Relaxed surfaces of HfMnSi2 (Pbam)

Miller indices refer to the conventional cell with roughly a = 9.0 Å, b = 9.8 Å, c = 7.8 Å. A slab's termination, or an adsorbate's site, needn't be the most stable one. Unless it was free, the lattice is the bulk crystal's, which may come from another functional.

A (110) slab (24 Hf, 24 Mn and 48 Si atoms), relaxed in r2SCAN:
96
Lattice="7.8661 0 0 0 13.2671 0 0 0 27.1879" pbc="T T F"
Si 0 2.233 7.413
Si 0 9.149 7.862
Hf 1.943 10.983 7.902
Hf 5.923 10.983 7.902
Mn 1.863 0.788 8.048
Mn 6.003 0.787 8.048
Si 3.933 2.047 7.962
Hf 0 6.366 8.042
Si 2.715 6.401 8.028
Si 5.151 6.401 8.028
Si 3.933 9.189 8.304
Hf 1.896 3.785 8.458
Hf 5.97 3.785 8.459
Si 0 12.625 8.717
Si 3.933 12.738 8.725
Mn 1.897 8.394 9.13
Mn 5.969 8.394 9.13
Si 3.933 4.725 10.142
Hf 0 1.754 10.187
Si 2.73 1.761 10.197
Si 5.136 1.761 10.197
Si 0 4.593 10.157
Mn 1.945 12.67 10.249
Mn 5.921 12.67 10.249
Si 3.933 7.486 10.269
Mn 1.923 6.107 10.351
Mn 5.943 6.107 10.351
Hf 0 10.363 10.363
Si 2.75 10.366 10.402
Si 5.116 10.366 10.402
Si 0 7.566 10.453
Mn 1.961 3.764 11.385
Mn 5.906 3.764 11.385
Si 3.933 12.626 11.68
Si 0 12.711 11.758
Hf 1.94 8.384 12.154
Hf 5.926 8.384 12.154
Si 3.933 3.095 12.514
Mn 1.951 11.398 12.484
Mn 5.915 11.398 12.484
Si 0 3.087 12.555
Hf 0 5.79 12.623
Si 2.76 5.769 12.601
Si 5.106 5.769 12.601
Hf 1.931 1.071 12.745
Hf 5.935 1.071 12.745
Si 0 10.183 13.062
Si 3.933 10.258 13.104
Si 3.933 7.948 14.084
Si 0 8.023 14.126
Hf 1.931 3.867 14.443
Hf 5.935 3.867 14.443
Si 0 1.851 14.633
Hf 0 12.416 14.565
Si 2.76 12.436 14.587
Si 5.106 12.436 14.587
Si 3.933 1.843 14.674
Mn 1.951 6.808 14.703
Mn 5.915 6.808 14.704
Hf 1.94 9.821 15.034
Hf 5.926 9.821 15.034
Si 0 5.495 15.43
Si 3.933 5.58 15.507
Mn 1.961 1.175 15.803
Mn 5.906 1.175 15.803
Si 0 10.639 16.735
Hf 0 7.842 16.825
Si 2.75 7.84 16.786
Si 5.116 7.84 16.786
Mn 1.923 12.098 16.837
Mn 5.943 12.098 16.837
Mn 1.945 5.535 16.939
Mn 5.921 5.535 16.939
Si 3.933 10.72 16.919
Si 3.933 0.214 17.046
Si 0 0.345 17.031
Hf 0 3.184 17.001
Si 2.73 3.177 16.99
Si 5.136 3.177 16.991
Mn 1.897 9.811 18.058
Mn 5.969 9.811 18.058
Si 3.933 5.468 18.463
Si 0 5.58 18.471
Hf 1.896 1.154 18.729
Hf 5.97 1.154 18.729
Si 3.933 9.017 18.883
Mn 1.863 4.151 19.14
Mn 6.003 4.151 19.14
Hf 0 11.84 19.146
Si 3.933 2.891 19.226
Si 2.715 11.805 19.16
Si 5.151 11.805 19.16
Hf 1.943 7.222 19.286
Hf 5.923 7.222 19.286
Si 0 9.056 19.326
Si 0 2.706 19.775

A (100) slab (24 Hf, 24 Mn and 48 Si atoms), relaxed in r2SCAN:
96
Lattice="7.8661 0 0 0 9.7727 0 0 0 31.5714" pbc="T T F"
Hf 1.84 0.626 7.605
Hf 6.025 0.626 7.606
Si 2.711 3.17 7.588
Si 5.153 3.17 7.59
Hf 7.865 3.164 7.601
Si -0.001 5.938 7.877
Si 3.933 5.556 8.269
Mn 2.05 7.298 8.273
Mn 5.815 7.298 8.275
Si 3.932 8.866 8.319
Si -0.001 8.593 8.449
Mn 1.887 4.865 9.047
Mn 5.978 4.866 9.048
Si -0.001 1.167 9.432
Si 3.933 1.288 9.363
Mn 1.948 2.428 9.83
Mn 5.917 2.428 9.83
Si 3.933 3.832 10.118
Si 0 3.846 10.204
Hf 0 6.654 10.532
Si 2.749 6.598 10.565
Si 5.116 6.598 10.567
Hf 1.947 9.286 10.561
Hf 5.919 9.286 10.561
Hf 0 1.748 12.044
Si 2.759 1.736 12.048
Si 5.106 1.736 12.049
Hf 1.932 4.402 12.006
Hf 5.934 4.402 12.006
Si 0 8.76 12.4
Si 3.933 8.811 12.488
Mn 1.951 7.32 12.789
Mn 5.915 7.32 12.789
Si 0 6.039 13.184
Si 3.933 6.098 13.19
Mn 1.92 9.763 13.534
Mn 5.946 9.763 13.534
Si 0 3.723 13.894
Si 3.933 3.694 13.935
Mn 1.955 2.442 14.296
Mn 5.911 2.442 14.296
Si 3.933 0.975 14.505
Si 0 1 14.664
Hf 0 7.999 15.048
Si 2.759 8.004 15.018
Si 5.107 8.004 15.018
Hf 1.934 5.345 15.101
Hf 5.932 5.345 15.101
Hf 1.934 0.459 16.47
Hf 5.932 0.459 16.471
Hf 0 3.113 16.523
Si 2.759 3.118 16.553
Si 5.108 3.118 16.554
Si 0 5.886 16.908
Si 3.933 5.861 17.067
Mn 1.955 7.329 17.275
Mn 5.911 7.329 17.276
Si 3.933 8.58 17.636
Si 0 8.609 17.678
Mn 1.921 4.877 18.037
Mn 5.946 4.877 18.038
Si 0 1.152 18.388
Si 3.933 1.212 18.382
Mn 1.951 2.434 18.782
Mn 5.915 2.433 18.783
Si 3.933 3.925 19.083
Si 0 3.873 19.172
Hf 0 6.634 19.528
Si 2.76 6.622 19.522
Si 5.107 6.622 19.523
Hf 1.932 9.288 19.566
Hf 5.934 9.288 19.566
Si 2.75 1.712 21.005
Si 5.117 1.712 21.006
Hf 0 1.768 21.039
Hf 1.947 4.4 21.01
Hf 5.919 4.4 21.01
Si 0 8.732 21.368
Si 3.934 8.719 21.453
Mn 1.949 7.315 21.741
Mn 5.918 7.314 21.742
Si 0.001 6.053 22.14
Si 3.933 6.174 22.208
Mn 1.888 9.752 22.524
Mn 5.98 9.752 22.525
Si 0.001 3.707 23.122
Si 3.933 0.67 23.302
Mn 2.052 2.412 23.297
Mn 5.816 2.412 23.298
Si 3.934 3.979 23.253
Si 0.001 1.052 23.695
Hf 1.841 5.512 23.966
Hf 6.026 5.512 23.966
Hf 0.001 8.05 23.97
Si 2.714 8.057 23.982
Si 5.155 8.057 23.984

A (010) slab (24 Hf, 24 Mn and 48 Si atoms), relaxed in r2SCAN:
96
Lattice="7.8661 0 0 0 8.9728 0 0 0 34.5454" pbc="T T F"
Mn 5.927 8.918 7.506
Hf 1.935 6.078 8.101
Hf 5.97 6.075 8.078
Si 0.02 4.258 8.441
Si 0.013 7.897 8.532
Si 3.969 7.85 8.664
Si 3.942 4.427 8.881
Hf 0.019 1.568 9.244
Si 5.17 1.562 9.163
Si 2.797 1.485 9.335
Mn 1.909 3.751 9.871
Mn 5.976 3.8 9.886
Mn 1.974 8.239 9.888
Mn 5.911 8.187 10.049
Hf 0.007 6.008 10.626
Si 2.743 5.993 10.672
Si 5.117 5.99 10.66
Si 3.914 8.638 11.17
Si 0.032 8.653 11.196
Si 0.004 3.37 11.392
Si 3.923 3.493 11.357
Hf 1.935 1.567 11.936
Hf 5.923 1.559 11.879
Mn 1.928 4.49 12.4
Mn 5.939 4.49 12.398
Hf 1.935 7.431 12.873
Hf 5.928 7.423 12.855
Si 3.935 5.493 13.402
Si -0.001 5.613 13.403
Si 7.863 0.35 13.532
Si 3.929 0.388 13.575
Si 5.109 2.993 14.146
Hf 0.001 2.977 14.151
Si 2.763 3.004 14.157
Mn 5.913 0.746 14.809
Mn 1.949 0.752 14.819
Mn 1.953 5.238 14.84
Mn 5.914 5.235 14.841
Hf 0 7.462 15.511
Si 2.76 7.487 15.515
Si 5.108 7.485 15.515
Si 0.001 4.835 16.118
Si 3.934 4.891 16.086
Si 3.933 0.986 16.265
Si 7.864 1.12 16.255
Hf 1.934 2.928 16.801
Hf 5.93 2.93 16.8
Mn 5.943 0.001 17.273
Mn 1.923 8.972 17.273
Hf 1.936 6.042 17.746
Hf 5.932 6.045 17.744
Si 0.002 7.853 18.291
Si 3.933 7.987 18.281
Si 7.865 4.137 18.427
Si 3.933 4.082 18.46
Hf 0 1.511 19.034
Si 2.758 1.488 19.031
Si 5.106 1.485 19.03
Mn 1.952 3.738 19.704
Mn 5.913 3.735 19.705
Mn 1.953 8.227 19.737
Mn 5.917 8.221 19.727
Si 2.757 5.979 20.399
Si 5.103 5.969 20.389
Hf 7.865 5.996 20.394
Si 0.003 8.623 21.014
Si 3.937 8.585 20.97
Si 0.001 3.36 21.142
Si 3.931 3.48 21.144
Hf 1.938 1.55 21.69
Hf 5.931 1.541 21.673
Mn 1.927 4.483 22.147
Mn 5.938 4.483 22.145
Hf 5.931 7.406 22.609
Hf 1.943 7.414 22.666
Si 3.943 5.48 23.188
Si 7.862 5.603 23.154
Si 7.835 0.32 23.349
Si 3.952 0.335 23.375
Si 2.749 2.983 23.885
Si 5.123 2.98 23.874
Hf 7.859 2.964 23.919
Mn 1.955 0.785 24.496
Mn 5.892 0.733 24.657
Mn 1.89 5.173 24.659
Mn 5.957 5.222 24.674
Si 5.069 7.487 25.21
Hf 7.847 7.404 25.301
Si 2.697 7.411 25.382
Si 3.924 4.546 25.665
Si 3.897 1.123 25.882
Si 7.853 1.075 26.013
Si 7.846 4.715 26.104
Hf 5.931 2.895 26.444
Hf 1.896 2.898 26.467
Mn 1.939 0.054 27.039

A (001) slab (24 Hf, 24 Mn and 48 Si atoms), relaxed in r2SCAN with the first 36 atoms held:
96
Lattice="8.9728 0 0 0 9.7727 0 0 0 29.5579" pbc="T T F"
Mn 0 0 13.359
Hf 6.043 0.466 13.368
Mn 3.739 2.432 13.386
Mn 8.225 2.454 13.386
Hf 1.556 4.42 13.368
Mn 4.486 4.886 13.359
Hf 7.417 5.353 13.368
Mn 0.748 7.319 13.386
Mn 5.234 7.34 13.386
Hf 2.93 9.306 13.368
Si 1.486 1.763 14.192
Si 5.972 3.123 14.192
Si 3 6.649 14.192
Si 7.487 8.01 14.192
Si 7.985 1.005 15.366
Si 4.093 1.19 15.366
Si 8.58 3.696 15.366
Si 3.498 3.882 15.366
Si 5.475 5.891 15.366
Si 0.393 6.077 15.366
Si 4.879 8.582 15.366
Si 0.988 8.768 15.366
Si 1.486 1.763 16.54
Si 5.972 3.123 16.54
Si 3 6.649 16.54
Si 7.487 8.01 16.54
Mn 3.739 2.432 17.346
Mn 8.225 2.454 17.346
Mn 0.748 7.319 17.346
Mn 5.234 7.34 17.346
Mn 0 0 17.373
Hf 6.043 0.466 17.364
Hf 1.556 4.42 17.364
Mn 4.486 4.886 17.373
Hf 7.417 5.353 17.364
Hf 2.93 9.306 17.364
Si 4.513 1.739 7.346
Si 0.026 3.147 7.347
Si 8.947 6.625 7.347
Si 4.46 8.033 7.346
Si 8.07 0.813 7.541
Si 3.585 4.074 7.541
Si 5.388 5.699 7.541
Si 0.902 8.96 7.541
Si 1.452 1.719 8.668
Si 5.938 3.167 8.668
Si 3.035 6.606 8.668
Si 7.521 8.054 8.668
Hf 6.019 0.437 9.373
Hf 1.533 4.45 9.372
Hf 7.44 5.323 9.372
Hf 2.953 9.336 9.373
Mn 8.15 2.414 9.494
Mn 3.663 2.472 9.493
Mn 5.31 7.301 9.493
Mn 0.823 7.359 9.494
Mn 0 0 9.671
Mn 4.486 4.886 9.671
Si 7.799 1.028 11.443
Si 4.138 1.144 11.407
Hf 1.492 1.758 11.432
Hf 5.978 3.129 11.432
Si 8.624 3.742 11.407
Si 3.313 3.858 11.442
Si 5.66 5.914 11.442
Si 0.349 6.03 11.407
Hf 2.995 6.644 11.432
Hf 7.481 8.015 11.432
Si 4.835 8.628 11.407
Si 1.174 8.745 11.443
Si 7.856 1.025 19.299
Si 4.144 1.148 19.308
Hf 1.507 1.761 19.268
Hf 5.994 3.125 19.268
Si 8.631 3.738 19.308
Si 3.37 3.861 19.299
Si 5.603 5.912 19.299
Si 0.342 6.035 19.308
Hf 2.979 6.647 19.268
Hf 7.466 8.012 19.268
Si 4.828 8.624 19.308
Si 1.117 8.747 19.299
Mn 0 0 21.245
Hf 6.072 0.466 21.206
Hf 1.586 4.421 21.206
Mn 4.486 4.886 21.245
Hf 7.387 5.352 21.206
Hf 2.9 9.307 21.206
Mn 3.728 2.401 21.34
Mn 8.215 2.485 21.34
Mn 0.758 7.287 21.34
Mn 5.245 7.372 21.34
Si 1.489 1.763 22.058
Si 5.975 3.123 22.058
Si 2.998 6.65 22.058
Si 7.484 8.009 22.058
